Relaxed structures: Pm-3n V3Sb(111) on P-3m1 La2O3(0001)

1 cell of V3Sb(111) on 3 of La2O3(0001), with [10-1] along [1-100]; the film is strained by −1.9% and −1.9% in the plane and +1.7% along its normal. The learned potential PET-MAD placed the film on the substrate, for up to three pairs of terminations. DFT then relaxed up to 6 Å on each side of the interface, with the rest of the substrate held and the rest of the film rigid, and the same atoms of each slab alone.

The interface (18 La, 27 O, 9 Sb and 27 V atoms), relaxed in r2SCAN+rVV10:
81
Lattice="0 6.7967 0 -5.8861 -3.3984 0 0 0 44.8" pbc="T T F"
O -3.925 2.262 7.121
O -0.001 2.262 7.121
O -1.963 5.66 7.121
La -1.965 1.127 7.749
La -3.927 4.525 7.749
La -0.003 4.525 7.749
O -5.883 -3.392 9.284
O -3.922 0.007 9.284
O -1.959 3.405 9.284
La -1.965 -1.135 10.778
La -3.927 2.263 10.778
La -0.003 2.263 10.778
O -3.922 -2.265 11.451
O -5.884 1.134 11.451
O -1.96 1.134 11.451
O -1.962 -1.133 13.217
O -3.924 2.266 13.217
O 0 2.266 13.217
La -3.924 -2.266 13.876
La -1.962 1.133 13.876
La 0 4.531 13.876
O -3.924 0 15.366
O 0 0 15.366
O -1.962 3.398 15.366
La -1.962 -1.133 16.857
La -3.924 2.266 16.857
La 0 2.266 16.857
O -3.924 -2.266 17.515
O -1.962 1.133 17.515
O 0 4.531 17.515
O -1.962 -1.133 19.274
O -3.924 2.266 19.253
O -5.886 -1.133 19.387
La -2.006 1.106 19.962
La -3.878 4.506 19.962
La -0.001 4.583 19.963
O -3.913 0.134 21.462
O -5.775 3.322 21.463
O -2.082 3.34 21.461
La -5.884 -1.134 22.598
La -3.922 2.266 22.969
La -1.96 -1.131 23.473
O -4.04 -2.22 23.643
O -5.864 1.006 23.645
O -1.861 1.214 23.643
V -4.652 -2.001 25.459
V -5.748 0.37 25.459
V -1.36 1.631 25.459
Sb -3.918 2.266 26.195
V -3.41 -0.395 26.858
V -0.593 -0.24 26.856
V -1.867 4.038 26.858
Sb -5.881 -1.131 27.695
V -5.383 1.432 28.3
V -2.464 1.415 28.3
V -3.909 3.953 28.297
Sb -1.956 5.665 29.05
V -5.875 -2.824 29.775
V -4.417 -0.278 29.774
V -1.463 3.108 29.775
Sb -3.918 2.268 30.462
V -1.957 0.545 31.197
V -3.407 4.827 31.196
V -0.504 4.827 31.196
Sb -5.879 -1.131 31.916
V -3.924 0.563 32.601
V -5.392 3.125 32.599
V -2.437 3.116 32.599
Sb -1.956 5.666 33.357
V -4.449 -1.954 34.074
V -5.882 0.523 34.072
V -1.425 1.441 34.073
Sb -3.918 2.269 34.635
V -3.385 -0.214 35.516
V -2.035 3.975 35.522
V -0.448 6.448 35.517
Sb -5.879 -1.127 36.322
V -5.252 1.492 36.805
V -2.573 1.502 36.803
V -3.92 3.819 36.804
Sb -1.952 -1.119 37.724

The strained slab of Pm-3n V3Sb(111) alone (9 Sb and 27 V atoms), relaxed in r2SCAN+rVV10:
36
Lattice="0 6.7967 0 -5.8861 -3.3984 0 0 0 25.6" pbc="T T F"
V -4.679 -1.968 6.708
V -5.755 0.32 6.708
V -1.311 1.64 6.707
Sb -3.914 2.265 7.095
V -3.456 -0.364 7.998
V -0.539 -0.213 7.996
V -1.864 3.978 7.998
Sb -5.877 -1.134 8.915
V -5.346 1.446 9.383
V -2.492 1.431 9.384
V -3.905 3.913 9.382
Sb -1.953 5.663 10.149
V -5.875 -2.848 10.919
V -4.394 -0.272 10.919
V -1.476 3.121 10.919
Sb -3.915 2.266 11.586
V -1.953 0.542 12.318
V -3.403 4.825 12.317
V -0.5 4.825 12.317
Sb -5.876 -1.133 13.037
V -3.921 0.561 13.722
V -5.388 3.123 13.72
V -2.433 3.114 13.72
Sb -1.952 5.664 14.478
V -4.445 -1.957 15.195
V -5.878 0.521 15.193
V -1.421 1.439 15.194
Sb -3.914 2.267 15.756
V -3.381 -0.216 16.637
V -2.032 3.973 16.643
V -0.444 6.446 16.638
Sb -5.876 -1.129 17.444
V -5.248 1.489 17.926
V -2.569 1.5 17.924
V -3.916 3.816 17.925
Sb -1.948 -1.122 18.846

The interface (18 La, 27 O, 9 Sb and 27 V atoms), relaxed in r2SCAN+rVV10:
81
Lattice="0 6.7967 0 -5.8861 -3.3984 0 0 0 43.2" pbc="T T F"
O -3.925 2.262 6.648
O -0.001 2.262 6.648
O -1.963 5.66 6.648
La -1.965 1.127 7.276
La -3.927 4.525 7.276
La -0.003 4.525 7.276
O -5.883 -3.392 8.811
O -3.922 0.007 8.811
O -1.959 3.405 8.811
La -1.965 -1.135 10.305
La -3.927 2.263 10.305
La -0.003 2.263 10.305
O -3.922 -2.265 10.978
O -5.884 1.134 10.978
O -1.96 1.134 10.978
O -1.962 -1.133 12.744
O -3.924 2.266 12.744
O 0 2.266 12.744
La -3.924 -2.266 13.402
La -1.962 1.133 13.402
La 0 4.531 13.402
O -3.924 0 14.893
O 0 0 14.893
O -1.962 3.398 14.893
La -1.962 -1.133 16.384
La -3.924 2.266 16.384
La 0 2.266 16.384
O -3.924 -2.266 17.042
O -1.962 1.133 17.042
O 0 4.531 17.042
O -3.915 2.268 18.833
O -0.003 2.275 18.814
O -1.965 5.652 18.832
La -3.95 -2.259 19.485
La -5.87 1.143 19.488
La -1.948 1.115 19.486
O -0.011 0.026 20.949
O -3.936 -0.01 21.006
O -1.939 3.382 21.016
La -3.83 2.289 22.503
La -0.048 2.311 22.544
La -1.975 5.576 22.49
O -5.713 1.287 23.239
O -4.097 -2.194 23.253
O -1.967 0.906 23.279
Sb -1.937 3.4 24.836
V -5.779 2.025 25.099
V -4.606 -2.614 25.164
V -1.405 0.564 25.154
Sb -3.97 -0.01 25.968
V -0.512 2.436 26.739
V -3.486 2.593 26.754
V -1.902 5.133 26.773
Sb -5.883 3.384 27.489
V -3.913 -1.708 28.119
V -5.388 0.825 28.131
V -2.472 0.81 28.118
Sb -1.958 3.373 28.853
V 0 1.685 29.59
V -4.41 2.522 29.587
V -1.476 5.923 29.59
Sb -3.923 -0.023 30.296
V -1.96 1.699 31.015
V -3.411 4.214 31.015
V -0.509 4.213 31.014
Sb -5.885 3.375 31.721
V -5.408 -0.889 32.396
V -2.432 -0.874 32.398
V -3.93 1.695 32.396
Sb -1.961 3.375 33.166
V -1.403 0.807 33.926
V -4.465 4.176 33.927
V -0.017 5.144 33.926
Sb -3.924 -0.023 34.389
V -3.389 2.462 35.332
V -0.459 2.6 35.333
V -2.041 5.067 35.332
Sb -0.003 6.773 36.239
V -3.953 -1.528 36.572
V -5.229 0.741 36.572
V -2.616 0.712 36.575

The strained slab of Pm-3n V3Sb(111) alone (9 Sb and 27 V atoms), relaxed in r2SCAN+rVV10:
36
Lattice="0 6.7967 0 -5.8861 -3.3984 0 0 0 25.6" pbc="T T F"
Sb -1.944 3.387 6.766
V -4.573 -2.602 7.668
V -1.321 0.707 7.66
V -5.821 1.873 7.662
Sb -3.906 -0.005 8.155
V -0.516 2.457 8.964
V -3.467 2.625 8.962
V -1.846 5.094 8.961
Sb -5.868 3.392 9.85
V -3.908 -1.669 10.38
V -5.345 0.827 10.38
V -2.465 0.822 10.38
Sb -1.944 3.391 11.117
V -5.859 -1.688 11.868
V -4.386 2.525 11.869
V -1.474 5.939 11.867
Sb -3.907 -0.007 12.57
V -1.944 1.715 13.288
V -3.395 4.23 13.289
V -0.493 4.229 13.288
Sb -5.869 3.391 13.995
V -5.392 -0.873 14.669
V -2.416 -0.858 14.672
V -3.914 1.711 14.669
Sb -1.945 3.391 15.44
V -1.387 0.824 16.2
V -4.449 4.192 16.2
V -0.001 5.16 16.2
Sb -3.908 -0.006 16.663
V -3.373 2.478 17.605
V -0.443 2.616 17.607
V -2.025 5.083 17.605
Sb -5.873 3.391 18.513
V -3.937 -1.512 18.845
V -2.6 0.728 18.848
V -5.213 0.757 18.846
